Relaxed crystal structures

RaSi (Cmcm), relaxed in r2SCAN:
{"group": "Cmcm", "cell": {"a": 5.204, "b": 12.424, "c": 4.208}, "sites": [["Ra", "4c", 0, 0.141, 0.25], ["Si", "4c", 0, 0.4441, 0.25]]}
